Relaxed structures: In0.75Ga0.25As0.8125Sb0.1875/In0.25Al0.75As0.25Sb0.75 on InAs(001)

Each layer is strained to the substrate's lattice, and an alloy is one quasirandom cell.

A superlattice of the two layers (Al17As28Ga6In25Sb20), relaxed in r2SCAN:
96
Lattice="8.6069 0 0 0 8.6069 0 0 0 36.6083" pbc="T T T"
In 4.321 0.002 0.611
Ga 4.457 4.283 0.611
In 8.447 4.301 0.781
In 0.009 8.601 0.78
Sb 2.278 4.298 2.134
As 6.42 0.08 2.241
As 2.205 8.602 2.203
As 6.309 4.215 2.29
Ga 6.405 2.108 3.693
In 6.406 6.481 3.712
In 2.183 2.069 3.798
In 2.19 6.53 3.802
As 8.465 2.094 5.139
As 4.434 2.081 5.214
As 8.568 6.508 5.232
As 4.335 6.515 5.317
In 8.521 4.28 6.63
In 4.38 4.274 6.674
In 8.528 0.019 6.85
In 4.367 0.02 6.888
As 2.148 0.005 8.323
Sb 2.137 4.287 8.279
As 6.443 -0.001 8.523
Sb 6.464 4.305 8.504
In 2.17 2.071 9.936
Ga 6.442 2.051 9.93
In 2.17 6.524 9.942
Ga 6.442 6.556 9.944
As 8.496 2.078 11.302
As 8.486 6.528 11.338
As 4.422 2.176 11.385
As 4.435 6.422 11.421
In 8.472 4.284 12.729
Ga 4.453 4.277 12.751
In 4.374 0.019 12.958
In 8.531 0.024 12.951
Sb 2.239 4.306 14.191
As 6.375 4.199 14.32
As 2.142 0.005 14.386
As 6.457 0.105 14.59
In 2.142 2.124 15.924
Ga 6.433 2.241 15.898
In 6.443 6.366 15.859
In 2.148 6.494 15.922
As 4.393 2.267 17.344
As 8.494 2.277 17.365
As 4.32 6.365 17.406
As 8.575 6.355 17.426
In 4.428 0.026 18.77
In 8.454 0.023 18.827
Al 0.057 4.313 18.833
Al 4.241 4.311 18.774
As 2.186 4.377 20.202
Sb 6.416 4.294 20.322
Sb 2.17 8.544 20.35
As 6.402 0.013 20.502
In 2.241 2.276 21.84
Al 2.265 6.328 21.788
Al 6.339 6.517 21.816
Al 6.34 2.089 21.858
Sb 8.602 6.439 23.245
As 4.31 6.436 23.268
As 4.393 2.157 23.391
Sb 8.517 2.156 23.379
Al 4.351 4.324 24.682
Al 4.325 8.575 24.685
Al 8.571 4.337 24.849
Al 8.597 8.563 24.848
Sb 2.193 4.378 26.258
Sb 2.197 8.522 26.287
Sb 6.42 4.317 26.361
Sb 6.423 8.599 26.394
In 2.159 2.15 27.94
Al 2.167 6.445 27.921
Al 6.451 6.425 27.945
Al 6.45 2.191 27.954
Sb 0.006 6.39 29.498
Sb 4.307 6.37 29.474
Sb 4.383 2.248 29.59
Sb 8.533 2.231 29.618
Al 0.088 4.355 31.216
Al 4.233 4.353 31.174
In 4.402 8.573 31.155
In 8.489 8.573 31.268
As 2.194 4.423 32.604
Sb 6.432 4.33 32.69
Sb 2.203 8.508 32.823
As 6.379 8.586 32.883
Al 6.334 2.093 34.193
In 2.279 2.311 34.223
Al 6.334 6.513 34.244
Al 2.298 6.293 34.271
Sb 8.598 6.437 35.642
Sb 8.512 2.157 35.669
As 4.347 6.335 35.735
As 4.429 2.255 35.759
